Relaxed point defects in InGaN2 (Pmc21)

Each is one defect in a periodic cell, named by the atoms that it adds and removes. Nearby atoms may have rearranged, and its site needn't be the most stable one. Unless it was free, the lattice is the bulk crystal's, which may come from another functional.

One In vacancy (Ga16In15N32, charge -3), loosely relaxed in r2SCAN:
63
Lattice="-6.6872 5.8551 5.4524 -6.6872 5.8551 -5.4524 -6.6872 -5.8551 5.4524" pbc="T T T"
In -6.684 4.927 -2.846
In -10.016 4.831 -2.728
N -10.027 6.92 -2.184
N -8.328 3.777 -1.968
N -5.041 3.777 -1.968
In -10.184 1.027 0.019
In -6.686 1.008 -0.003
In -3.187 1.027 0.019
Ga -11.722 3.829 0.011
Ga -8.337 3.854 -0.012
Ga -5.032 3.854 -0.012
In -10.014 6.868 -0.027
Ga -11.718 9.705 0.01
N -13.372 4.823 0.529
N -10.005 4.792 0.533
N -13.372 10.507 0.511
N -6.685 4.714 0.613
N -8.383 2.052 0.737
N -4.989 2.051 0.737
N -11.701 2.157 0.832
N -11.679 7.901 0.782
In -10.041 -1.023 2.725
In -6.685 -1.029 2.737
Ga -15.005 1.995 2.703
Ga -11.741 1.996 2.702
Ga -8.375 1.977 2.682
Ga -4.995 1.977 2.682
In -13.373 4.846 2.694
In -10.022 4.841 2.704
Ga -15.048 7.843 2.729
Ga -11.696 7.843 2.729
In -6.685 4.865 2.871
N -10.03 1.066 3.269
N -6.685 1.076 3.258
N -16.722 6.931 3.286
N -13.372 6.929 3.279
N -10.022 6.931 3.286
N -13.373 1.086 3.398
N -8.365 -2.084 3.503
N -5.005 -2.084 3.501
N -8.383 3.731 3.5
N -4.987 3.731 3.5
N -15.041 3.8 3.5
N -11.704 3.801 3.5
In -10.044 1.014 5.425
In -6.684 1.041 5.439
Ga -15.058 3.893 5.433
Ga -11.686 3.892 5.433
Ga -8.335 -2.027 5.464
Ga -8.339 3.849 5.462
In -13.373 0.992 5.627
N -10.053 -1.062 5.985
N -16.728 4.783 6.005
N -13.372 4.78 6.015
N -10.017 4.782 6.005
N -8.377 2.046 6.234
N -15.093 2.138 6.201
N -11.653 2.137 6.201
N -8.36 -3.698 6.286
In -10.034 -1.015 8.156
Ga -15.029 1.985 8.169
Ga -11.715 1.985 8.168
N -13.372 1.074 8.336

One In vacancy (Ga16In15N32, charge -1, atomic moments summing to 1.4 μB), loosely relaxed in r2SCAN:
63
Lattice="-6.6872 5.8551 5.4524 -6.6872 5.8551 -5.4524 -6.6872 -5.8551 5.4524" pbc="T T T"
In -6.685 4.902 -2.7
N -10.018 6.928 -2.183
N -8.351 3.774 -1.963
N -5.019 3.773 -1.962
In -10.155 1.018 -0.02
In -6.685 1.02 -0.008
In -3.214 1.019 -0.02
Ga -11.743 3.853 -0.018
Ga -8.358 3.855 -0.01
Ga -5.012 3.854 -0.01
In -10.019 6.865 -0.014
Ga -11.644 9.7 -0.033
N -13.372 4.821 0.533
N -10.04 4.774 0.53
N -6.685 4.722 0.563
N -13.372 10.381 0.627
N -8.402 2.056 0.738
N -4.969 2.056 0.738
N -11.691 2.156 0.843
N -11.699 7.934 0.768
In -10.027 -1.02 2.724
In -6.685 -1.02 2.72
In -3.344 -1.019 2.724
Ga -15.005 1.995 2.743
Ga -11.74 1.995 2.744
Ga -8.378 1.982 2.687
Ga -4.993 1.982 2.687
In -10.035 4.844 2.699
In -13.372 4.853 2.705
Ga -15.048 7.848 2.722
Ga -11.697 7.847 2.722
In -6.685 4.87 2.789
N -6.686 1.087 3.244
N -10.04 1.073 3.269
N -16.719 6.933 3.267
N -13.373 6.941 3.271
N -10.025 6.933 3.267
N -13.373 1.087 3.383
N -8.356 -2.09 3.491
N -5.014 -2.09 3.491
N -8.375 3.75 3.484
N -4.995 3.749 3.484
N -15.038 3.792 3.499
N -11.707 3.792 3.499
Ga -8.314 -2.002 5.435
In -10.038 1.011 5.438
In -6.685 1.036 5.419
Ga -8.413 3.845 5.42
Ga -15.045 3.891 5.435
Ga -11.699 3.891 5.436
In -13.372 1.003 5.606
N -10.018 -1.08 5.982
N -16.721 4.794 6
N -13.372 4.792 6.004
N -10.024 4.795 5.999
N -15.084 2.131 6.207
N -11.66 2.13 6.207
N -8.359 2.079 6.221
N -8.367 -3.698 6.296
In -10.023 -1.011 8.151
Ga -15.006 1.966 8.177
Ga -11.737 1.966 8.177
N -13.372 1.062 8.497

One In vacancy (Ga16In15N32, charge +1), loosely relaxed in r2SCAN:
63
Lattice="-6.6872 5.8551 5.4524 -6.6872 5.8551 -5.4524 -6.6872 -5.8551 5.4524" pbc="T T T"
In -6.687 4.853 -2.808
In -10.015 4.811 -2.73
N -9.973 6.922 -2.242
N -8.352 3.76 -1.963
N -5.022 3.76 -1.964
In -9.949 0.877 -0.102
In -3.425 0.878 -0.102
Ga -11.82 4.001 -0.07
In -6.687 1.038 0.014
Ga -8.351 3.853 -0.03
Ga -5.022 3.852 -0.03
In -10.035 6.843 -0.025
Ga -11.742 9.734 0.009
N -10.081 4.709 0.524
N -13.374 4.998 0.515
N -13.374 10.583 0.531
N -6.687 4.64 0.638
N -8.446 2.062 0.748
N -4.927 2.062 0.748
N -11.663 7.932 0.762
N -14.007 2.39 1.041
N -12.741 2.39 1.041
In -10.046 -1.044 2.722
In -6.687 -1.01 2.671
Ga -8.395 1.987 2.696
Ga -4.979 1.987 2.696
In -10.02 4.796 2.687
In -13.374 4.921 2.705
Ga -15.039 7.859 2.696
Ga -11.709 7.859 2.696
Ga -14.913 1.918 2.926
Ga -11.835 1.918 2.926
In -6.687 4.839 2.884
N -10.088 1.067 3.211
N -6.687 1.09 3.198
N -16.724 6.911 3.253
N -10.023 6.911 3.253
N -13.374 6.969 3.302
N -8.342 -2.09 3.488
N -5.031 -2.09 3.488
N -8.391 3.726 3.51
N -4.982 3.726 3.51
N -15.017 3.773 3.459
N -11.732 3.773 3.46
N -13.374 0.967 3.553
Ga -8.24 -1.855 5.383
In -10.025 0.989 5.427
In -6.687 1.173 5.376
Ga -15.036 3.845 5.418
Ga -11.712 3.845 5.418
Ga -8.318 3.879 5.462
In -13.374 0.919 5.761
N -9.979 -1.145 5.975
N -16.722 4.755 6.006
N -13.374 4.786 5.963
N -10.026 4.755 6.006
N -15.105 2.106 6.201
N -11.643 2.107 6.201
N -8.398 2.077 6.215
In -10.041 -1.06 8.138
Ga -15.022 1.973 8.164
Ga -11.725 1.973 8.164
N -13.374 1.059 8.371

One In vacancy (Ga16In15N32, charge +3), loosely relaxed in r2SCAN:
63
Lattice="-6.6872 5.8551 5.4524 -6.6872 5.8551 -5.4524 -6.6872 -5.8551 5.4524" pbc="T T T"
In -9.974 4.831 -2.759
In -6.693 4.838 -2.797
N -10 6.918 -2.184
N -8.35 3.765 -1.94
N -5.032 3.766 -1.941
Ga -11.701 4.265 -0.192
In -9.936 0.913 -0.099
In -3.443 0.908 -0.103
In -6.69 1.067 0.014
Ga -8.335 3.867 -0.013
Ga -5.043 3.863 -0.014
In -10.054 6.896 0.041
Ga -11.759 9.736 0.015
N -13.831 1.653 0.429
N -12.718 1.711 0.457
N -13.387 10.584 0.543
N -13.373 4.827 0.552
N -10.043 4.767 0.556
N -6.688 4.661 0.657
N -8.445 2.084 0.777
N -4.933 2.081 0.776
N -11.7 7.937 0.797
In -6.69 -0.983 2.648
In -10.09 -1.026 2.699
Ga -8.382 1.99 2.725
Ga -4.998 1.991 2.724
In -10.002 4.819 2.725
In -13.375 4.891 2.734
Ga -15.034 7.859 2.729
Ga -11.724 7.86 2.727
In -6.692 4.847 2.908
Ga -14.999 1.948 3.231
Ga -11.743 1.945 3.249
N -10.016 6.937 3.249
N -10.061 1.058 3.28
N -6.689 1.082 3.253
N -16.741 6.937 3.253
N -13.379 6.946 3.306
N -8.36 -2.059 3.46
N -5.017 -2.055 3.455
N -13.374 1.013 3.481
N -8.389 3.727 3.527
N -4.993 3.728 3.527
N -15.035 3.805 3.471
N -11.716 3.803 3.476
Ga -8.352 -1.606 5.269
In -6.693 1.136 5.423
Ga -15.048 3.919 5.447
In -10.011 1.024 5.505
Ga -11.711 3.92 5.451
Ga -8.316 3.872 5.468
In -13.382 0.925 5.813
N -10.016 -1.105 6.012
N -16.743 4.785 6.005
N -13.381 4.822 5.965
N -10.014 4.782 6.002
N -11.659 2.148 6.168
N -15.098 2.153 6.171
N -8.373 2.076 6.252
Ga -15.035 1.998 8.148
Ga -11.722 1.999 8.148
In -10.066 -1.037 8.18
N -13.379 1.08 8.31

One In vacancy (Ga16In15N32, charge -2, atomic moments summing to 0.7 μB), loosely relaxed in r2SCAN:
63
Lattice="-6.6872 5.8551 5.4524 -6.6872 5.8551 -5.4524 -6.6872 -5.8551 5.4524" pbc="T T T"
In -6.685 4.904 -2.836
In -10.015 4.828 -2.735
N -10.016 6.922 -2.194
N -8.334 3.773 -1.967
N -5.036 3.773 -1.967
In -10.19 1.004 0.003
In -6.685 1.012 0.001
In -3.181 1.004 0.003
Ga -11.732 3.873 -0.011
Ga -8.341 3.851 -0.017
Ga -5.03 3.851 -0.017
In -10.018 6.865 -0.027
Ga -11.725 9.702 0.009
N -13.372 4.833 0.531
N -10.017 4.776 0.536
N -13.372 10.525 0.514
N -6.685 4.702 0.614
N -8.412 2.047 0.735
N -4.959 2.047 0.735
N -11.72 2.178 0.849
N -11.68 7.899 0.783
In -10.042 -1.028 2.718
In -6.685 -1.024 2.722
Ga -8.379 1.979 2.685
Ga -4.992 1.979 2.685
In -10.015 4.842 2.711
In -13.373 4.859 2.701
Ga -15.05 7.841 2.73
Ga -11.695 7.841 2.73
Ga -14.991 1.99 2.754
Ga -11.755 1.99 2.754
In -6.685 4.864 2.871
N -6.685 1.079 3.248
N -10.042 1.066 3.258
N -16.73 6.931 3.285
N -13.372 6.934 3.286
N -10.014 6.932 3.285
N -13.373 1.073 3.404
N -8.361 -2.082 3.496
N -5.008 -2.082 3.496
N -8.381 3.729 3.5
N -4.99 3.729 3.5
N -15.041 3.801 3.493
N -11.704 3.801 3.493
Ga -8.325 -1.981 5.442
In -10.039 1.01 5.425
In -6.685 1.053 5.431
Ga -15.058 3.891 5.43
Ga -11.686 3.89 5.43
Ga -8.332 3.847 5.462
In -13.372 0.981 5.638
N -10.041 -1.079 5.988
N -16.732 4.779 6
N -13.372 4.781 6.005
N -10.012 4.779 6
N -8.378 2.045 6.235
N -15.092 2.132 6.194
N -11.653 2.132 6.194
N -8.338 -3.676 6.301
In -10.042 -1.013 8.163
Ga -15.026 1.985 8.16
Ga -11.719 1.985 8.16
N -13.372 1.075 8.357

One In vacancy (Ga16In15N32, atomic moments summing to 2.1 μB), loosely relaxed in r2SCAN:
63
Lattice="-6.6872 5.8551 5.4524 -6.6872 5.8551 -5.4524 -6.6872 -5.8551 5.4524" pbc="T T T"
In -6.685 4.884 -2.751
In -10.021 4.843 -2.725
N -10.018 6.932 -2.183
N -8.345 3.777 -1.957
N -5.026 3.777 -1.957
In -10.111 0.998 -0.01
In -6.685 1.016 -0.003
In -3.259 0.999 -0.01
Ga -11.739 3.881 -0.023
Ga -8.356 3.862 -0.009
Ga -5.014 3.862 -0.009
In -10.024 6.866 -0.013
Ga -11.647 9.704 -0.024
N -13.372 4.82 0.544
N -10.037 4.774 0.54
N -6.685 4.759 0.591
N -13.372 10.427 0.576
N -8.392 2.07 0.748
N -4.979 2.07 0.748
N -11.677 2.155 0.814
N -11.693 7.935 0.78
In -10.037 -1.012 2.728
In -6.684 -1.007 2.714
Ga -15.01 1.988 2.733
Ga -11.735 1.989 2.733
Ga -8.373 1.98 2.696
Ga -4.998 1.98 2.696
In -10.042 4.839 2.709
In -13.372 4.85 2.716
Ga -15.039 7.849 2.731
Ga -11.706 7.848 2.732
In -6.685 4.812 2.787
N -13.373 1.074 3.318
N -10.04 1.077 3.27
N -6.686 1.088 3.259
N -16.713 6.929 3.276
N -13.373 6.934 3.279
N -10.031 6.929 3.276
N -8.356 -2.075 3.492
N -5.014 -2.075 3.492
N -15.037 3.776 3.502
N -11.707 3.776 3.502
N -8.381 3.752 3.489
N -4.989 3.751 3.49
Ga -8.318 -1.973 5.429
In -10.034 1.012 5.44
In -6.685 1.038 5.434
Ga -8.41 3.849 5.428
Ga -15.035 3.873 5.442
Ga -11.709 3.873 5.442
In -13.372 0.994 5.479
N -10.021 -1.081 5.993
N -16.704 4.776 6.007
N -13.372 4.783 6.002
N -10.04 4.777 6.007
N -15.047 2.091 6.223
N -11.697 2.091 6.222
N -8.364 2.08 6.232
N -8.381 -3.699 6.267
In -10.016 -1.016 8.161
Ga -15.076 2.01 8.176
Ga -11.668 2.01 8.175
N -13.372 1.085 8.519

One In vacancy (Ga16In15N32, charge +2, atomic moments summing to 0.7 μB), loosely relaxed in r2SCAN:
63
Lattice="-6.6872 5.8551 5.4524 -6.6872 5.8551 -5.4524 -6.6872 -5.8551 5.4524" pbc="T T T"
In -10.028 4.817 -2.727
In -6.687 4.847 -2.688
N -9.976 6.925 -2.235
N -8.367 3.757 -1.961
N -5.007 3.757 -1.961
In -9.924 0.892 -0.12
In -3.447 0.892 -0.119
Ga -11.824 3.999 -0.074
In -6.686 1.044 0.009
Ga -8.367 3.858 -0.026
Ga -5.005 3.858 -0.026
In -10.028 6.846 -0.02
Ga -11.654 9.711 -0.032
N -10.09 4.719 0.522
N -13.374 4.994 0.525
N -6.686 4.668 0.602
N -13.374 10.418 0.614
N -8.44 2.074 0.753
N -4.933 2.074 0.753
N -11.675 7.95 0.756
N -14.001 2.382 1.024
N -12.746 2.383 1.024
In -10.032 -1.039 2.726
In -6.687 -1.007 2.671
Ga -8.394 1.985 2.699
Ga -4.98 1.985 2.699
In -10.034 4.8 2.68
In -13.374 4.92 2.715
Ga -15.039 7.859 2.693
Ga -11.709 7.859 2.693
In -6.687 4.832 2.815
Ga -14.927 1.925 2.905
Ga -11.821 1.925 2.905
N -10.085 1.07 3.217
N -6.687 1.096 3.195
N -16.722 6.913 3.238
N -10.026 6.913 3.239
N -13.374 6.976 3.296
N -8.34 -2.09 3.487
N -5.034 -2.09 3.487
N -13.374 0.98 3.52
N -8.388 3.74 3.494
N -4.986 3.74 3.493
N -15.017 3.768 3.462
N -11.731 3.768 3.463
Ga -8.236 -1.857 5.379
In -10.033 0.991 5.433
In -6.687 1.157 5.366
Ga -15.022 3.845 5.42
Ga -11.726 3.845 5.42
Ga -8.407 3.855 5.421
In -13.374 0.94 5.704
N -9.97 -1.137 5.973
N -16.712 4.77 6.006
N -13.374 4.793 5.964
N -10.035 4.769 6.006
N -15.09 2.102 6.217
N -11.658 2.102 6.217
N -8.386 2.094 6.209
In -10.027 -1.055 8.132
Ga -15.008 1.967 8.184
Ga -11.74 1.966 8.184
N -13.374 1.048 8.529
